Relaxed structures: Pb(111) on HfSiO4(100) (zircon structure)

The metal film is strained to fit the substrate, and the learned potential PET-MAD placed it. DFT then relaxed the substrate's upper half and the film's two nearest planes, with the rest of the film rigid.

The strained film alone (40 Pb atoms), relaxed in r2SCAN+rVV10:
40
Lattice="0 6.5666 0 -17.8924 0 0 0 0 31.0415" pbc="T T F"
Pb -10.666 0.004 16.835
Pb -6.864 0.034 16.836
Pb -1.598 3.235 16.84
Pb -15.916 3.254 16.843
Pb -12.334 3.349 16.844
Pb -5.299 3.318 16.834
Pb -17.699 0.246 16.853
Pb -14.181 0.169 16.866
Pb -3.351 0.27 16.86
Pb -8.794 3.572 16.857
Pb -10.531 2.162 19.408
Pb -7.044 2.191 19.423
Pb -1.61 5.434 19.405
Pb -15.944 5.479 19.443
Pb -12.402 5.463 19.449
Pb -5.135 5.478 19.431
Pb -17.704 2.223 19.489
Pb -14.106 2.268 19.486
Pb -3.464 2.311 19.474
Pb -8.756 5.627 19.457
Pb -15.934 0.96 22.249
Pb -12.355 0.96 22.249
Pb -8.777 0.96 22.249
Pb -5.198 0.96 22.249
Pb -1.62 0.96 22.249
Pb -17.723 4.243 22.249
Pb -14.144 4.243 22.249
Pb -10.566 4.243 22.249
Pb -6.987 4.243 22.249
Pb -3.409 4.243 22.249
Pb -15.934 3.149 25.109
Pb -12.355 3.149 25.109
Pb -8.777 3.149 25.109
Pb -5.198 3.149 25.109
Pb -1.62 3.149 25.109
Pb -17.723 6.432 25.109
Pb -14.144 6.432 25.109
Pb -10.566 6.432 25.109
Pb -6.987 6.432 25.109
Pb -3.409 6.432 25.109

The substrate's slab alone (18 Hf, 72 O and 18 Si atoms), relaxed in r2SCAN+rVV10:
108
Lattice="0 6.5666 0 -17.8924 0 0 0 0 31.0415" pbc="T T F"
O -15.412 1.641 5.5
O -9.448 1.641 5.5
O -3.484 1.641 5.5
O -14.409 4.925 5.5
O -8.445 4.925 5.5
O -2.481 4.925 5.5
O -13.055 0.458 6.553
O -7.09 0.458 6.553
O -1.126 0.458 6.553
Si -14.203 1.642 6.557
Si -8.239 1.642 6.557
Si -2.275 1.642 6.557
O -13.055 2.825 6.553
O -7.09 2.825 6.553
O -1.126 2.825 6.553
O -16.767 3.742 6.553
O -10.803 3.742 6.553
O -4.839 3.742 6.553
Si -15.618 4.925 6.557
Si -9.654 4.925 6.557
Si -3.69 4.925 6.557
O -16.767 6.108 6.553
O -10.803 6.108 6.553
O -4.838 6.108 6.553
Hf -17.085 1.642 6.723
Hf -11.121 1.642 6.723
Hf -5.156 1.642 6.723
Hf -12.737 4.925 6.723
Hf -6.773 4.925 6.723
Hf -0.808 4.925 6.723
O -15.188 1.642 7.901
O -9.224 1.642 7.901
O -3.259 1.642 7.901
O -14.633 4.925 7.901
O -8.669 4.925 7.901
O -2.705 4.925 7.901
O -17.546 1.642 8.747
O -11.582 1.642 8.747
O -5.618 1.642 8.747
O -12.275 4.925 8.747
O -6.311 4.925 8.747
O -0.346 4.925 8.747
O -13.748 0.427 9.956
O -7.784 0.427 9.956
O -1.82 0.427 9.956
Hf -15.656 1.642 9.956
Si -12.674 1.642 9.956
Hf -9.692 1.642 9.956
Si -6.71 1.642 9.956
Hf -3.728 1.642 9.956
Si -0.745 1.642 9.956
O -13.748 2.856 9.956
O -7.784 2.856 9.956
O -1.82 2.856 9.956
O -16.073 3.711 9.956
O -10.108 3.711 9.956
O -4.144 3.711 9.956
Si -17.147 4.925 9.956
Hf -14.165 4.925 9.956
Si -11.183 4.925 9.956
Hf -8.201 4.925 9.956
Si -5.218 4.925 9.956
Hf -2.236 4.925 9.956
O -16.073 6.139 9.956
O -10.108 6.139 9.956
O -4.144 6.139 9.956
O -17.546 1.642 11.165
O -11.582 1.642 11.165
O -5.618 1.642 11.165
O -12.275 4.925 11.165
O -6.311 4.925 11.165
O -0.347 4.925 11.165
O -15.188 1.642 12.011
O -9.223 1.642 12.011
O -3.259 1.642 12.011
O -14.634 4.925 12.011
O -8.67 4.925 12.011
O -2.705 4.925 12.011
Hf -17.085 1.642 13.189
Hf -11.121 1.642 13.189
Hf -5.157 1.642 13.189
Hf -12.737 4.925 13.189
Hf -6.773 4.925 13.189
Hf -0.808 4.925 13.189
O -13.055 0.459 13.359
O -7.091 0.459 13.359
O -1.126 0.459 13.359
Si -14.204 1.642 13.354
Si -8.239 1.642 13.354
Si -2.275 1.642 13.354
O -13.055 2.825 13.358
O -7.091 2.825 13.358
O -1.126 2.825 13.358
O -16.767 3.742 13.358
O -10.803 3.742 13.358
O -4.839 3.742 13.358
Si -15.618 4.925 13.354
Si -9.654 4.925 13.354
Si -3.69 4.925 13.354
O -16.767 6.108 13.358
O -10.803 6.108 13.358
O -4.839 6.108 13.358
O -15.412 1.642 14.411
O -9.448 1.642 14.411
O -3.484 1.642 14.411
O -14.41 4.925 14.411
O -8.446 4.925 14.411
O -2.481 4.925 14.411

The strained film alone (40 Pb atoms), relaxed in r2SCAN+rVV10:
40
Lattice="0 6.5666 0 -17.8924 0 0 0 0 31.0415" pbc="T T F"
Pb -17.695 0.368 16.475
Pb -14.117 0.368 16.476
Pb -10.538 0.368 16.475
Pb -6.96 0.368 16.475
Pb -3.381 0.368 16.475
Pb -15.906 3.651 16.475
Pb -12.328 3.651 16.475
Pb -8.749 3.651 16.475
Pb -5.17 3.651 16.475
Pb -1.592 3.651 16.475
Pb -17.697 2.486 19.069
Pb -14.118 2.486 19.069
Pb -10.54 2.486 19.069
Pb -6.961 2.486 19.069
Pb -3.383 2.486 19.069
Pb -15.907 5.77 19.069
Pb -12.329 5.769 19.069
Pb -8.75 5.77 19.069
Pb -5.172 5.769 19.069
Pb -1.593 5.77 19.069
Pb -15.905 1.237 21.872
Pb -12.326 1.237 21.872
Pb -8.748 1.237 21.872
Pb -5.169 1.237 21.872
Pb -1.591 1.237 21.872
Pb -17.694 4.521 21.872
Pb -14.116 4.521 21.872
Pb -10.537 4.521 21.872
Pb -6.959 4.521 21.872
Pb -3.38 4.521 21.872
Pb -17.694 0.143 24.733
Pb -14.116 0.143 24.733
Pb -10.537 0.143 24.733
Pb -6.959 0.143 24.733
Pb -3.38 0.143 24.733
Pb -15.905 3.426 24.733
Pb -12.326 3.426 24.733
Pb -8.748 3.426 24.733
Pb -5.17 3.426 24.733
Pb -1.591 3.426 24.733
